Relaxed surfaces of Ni5Fe4 (I4/mmm)

Miller indices refer to the conventional cell with roughly a = 2.5 Å, c = 31.7 Å. A slab's termination, or an adsorbate's site, needn't be the most stable one. Unless it was free, the lattice is the bulk crystal's, which may come from another functional.

A (109) slab (24 Fe and 30 Ni atoms, net moment 91.3 μB), relaxed in r2SCAN:
54
Lattice="2.5078 0 0 -1.2539 19.4667 0 0 0 24.3852" pbc="T T F"
Fe 0 5.792 7.027
Fe 0 10.123 7.039
Fe 0 1.434 7.087
Ni 1.254 3.6 7.131
Ni 1.254 7.939 7.114
Ni 1.254 12.262 7.122
Fe 0 14.437 7.089
Ni 0 18.702 7.138
Ni 1.254 16.567 7.171
Ni 1.254 2.024 9.122
Fe 0 4.187 9.137
Ni 1.254 6.341 9.075
Fe 0 8.523 9.13
Ni 1.254 10.69 9.083
Fe 0 12.874 9.141
Ni 1.254 15.042 9.131
Ni 0 17.182 9.153
Fe 1.254 19.332 9.151
Ni 1.254 0.579 11.186
Fe 0 2.734 11.197
Ni 1.254 4.908 11.16
Fe 0 7.074 11.157
Ni 1.254 9.258 11.151
Fe 0 11.422 11.159
Ni 1.254 13.598 11.183
Ni 0 15.716 11.169
Fe 1.254 17.88 11.203
Fe 0 1.331 13.228
Ni 1.254 3.497 13.226
Fe 0 5.67 13.188
Ni 1.254 7.826 13.199
Fe 0 9.991 13.182
Ni 1.254 12.156 13.216
Ni 0 14.274 13.203
Fe 1.254 16.449 13.226
Ni 0 18.614 13.234
Fe 0 4.218 15.248
Fe 0 8.539 15.234
Ni 1.254 10.69 15.232
Fe 1.254 14.998 15.244
Ni 1.254 2.064 15.31
Ni 1.254 6.381 15.263
Ni 0 12.83 15.254
Ni 0 17.181 15.302
Fe 1.254 19.349 15.255
Ni 1.254 9.17 17.247
Ni 0 11.305 17.215
Ni 1.254 0.466 17.271
Ni 1.254 4.805 17.254
Fe 0 6.971 17.298
Fe 1.254 13.435 17.296
Ni 0 15.609 17.263
Fe 1.254 17.748 17.346
Fe 0 2.612 17.359

A (001) slab (4 Fe and 5 Ni atoms, net moment 15 μB), relaxed in r2SCAN:
9
Lattice="2.5078 0 0 0 2.5078 0 0 0 28.2883" pbc="T T F"
Ni 0 0 7.137
Fe 1.254 1.254 8.828
Ni 0 0 10.608
Fe 1.254 1.254 12.375
Ni 0 0 14.144
Fe 1.254 1.254 15.913
Ni 0 0 17.68
Fe 1.254 1.254 19.461
Ni 0 0 21.151

A (107) slab (20 Fe and 25 Ni atoms, net moment 76.2 μB), relaxed in r2SCAN:
45
Lattice="2.5078 0 0 -1.2539 18.1285 0 0 0 24.8438" pbc="T T F"
Ni 0 6.151 7.185
Fe 1.254 4.083 7.35
Ni 0 1.94 7.599
Fe 0 17.938 7.757
Ni 1.254 15.788 8.078
Fe 0 13.648 8.244
Ni 1.254 11.476 8.551
Fe 0 9.315 8.716
Ni 1.254 7.18 8.972
Ni 0 5.004 9.281
Fe 1.254 2.808 9.532
Ni 0 0.621 9.715
Fe 0 16.606 10.019
Ni 1.254 14.438 10.207
Fe 0 12.295 10.49
Ni 1.254 10.137 10.687
Fe 0 8.002 10.969
Ni 1.254 5.869 11.211
Ni 0 3.762 11.463
Fe 1.254 1.599 11.675
Ni 1.254 17.583 11.946
Fe 0 15.426 12.184
Ni 1.254 13.272 12.422
Fe 0 11.118 12.66
Ni 1.254 8.961 12.897
Fe 0 6.817 13.169
Ni 1.254 4.653 13.38
Ni 0 2.546 13.633
Fe 1.254 0.413 13.875
Ni 1.254 16.407 14.157
Fe 0 14.249 14.354
Ni 1.254 12.106 14.637
Fe 0 9.937 14.824
Ni 1.254 7.794 15.129
Fe 0 5.607 15.312
Ni 1.254 3.411 15.563
Ni 0 1.235 15.872
Fe 0 17.229 16.128
Ni 1.254 15.068 16.293
Fe 0 12.896 16.6
Ni 1.254 10.756 16.765
Fe 0 8.605 17.087
Ni 1.254 6.475 17.245
Fe 0 4.332 17.493
Ni 1.254 2.264 17.658

A (105) slab (20 Fe and 25 Ni atoms, net moment 76.4 μB), relaxed in r2SCAN with the first 17 atoms held:
45
Lattice="2.5078 0 0 -1.2539 17.0561 0 0 0 25.5329" pbc="T T F"
Ni 0 2.372 10.704
Fe 0 9.815 10.949
Fe 1.254 0.265 11.219
Ni 1.254 7.712 11.466
Ni 1.254 15.213 11.734
Ni 0 5.657 12.002
Fe 0 13.104 12.249
Fe 1.254 3.554 12.519
Ni 1.254 10.997 12.765
Ni 0 1.45 13.036
Fe 0 8.893 13.282
Fe 0 16.399 13.552
Ni 1.254 6.79 13.799
Ni 1.254 14.291 14.067
Ni 0 4.735 14.335
Fe 0 12.183 14.582
Fe 1.254 2.632 14.852
Ni 0 0.017 7.155
Ni 0 7.472 7.445
Fe 0 15.002 7.611
Fe 1.254 5.441 7.866
Ni 1.254 12.901 8.136
Ni 0 3.352 8.386
Fe 0 10.796 8.567
Fe 1.254 1.263 8.833
Ni 1.254 8.717 9.089
Ni 1.254 16.169 9.403
Ni 0 6.601 9.667
Fe 0 14.027 9.941
Fe 1.254 4.472 10.201
Ni 1.254 11.897 10.415
Ni 1.254 10.099 15.111
Ni 0 0.541 15.38
Fe 0 7.987 15.587
Fe 0 15.454 15.886
Ni 1.254 5.862 16.13
Ni 1.254 13.284 16.447
Ni 0 3.755 16.701
Fe 0 11.205 16.965
Fe 1.254 1.687 17.221
Ni 1.254 9.101 17.394
Ni 1.254 16.659 17.658
Fe 0 7.016 17.93
Fe 0 14.561 18.09
Ni 1.254 4.986 18.353
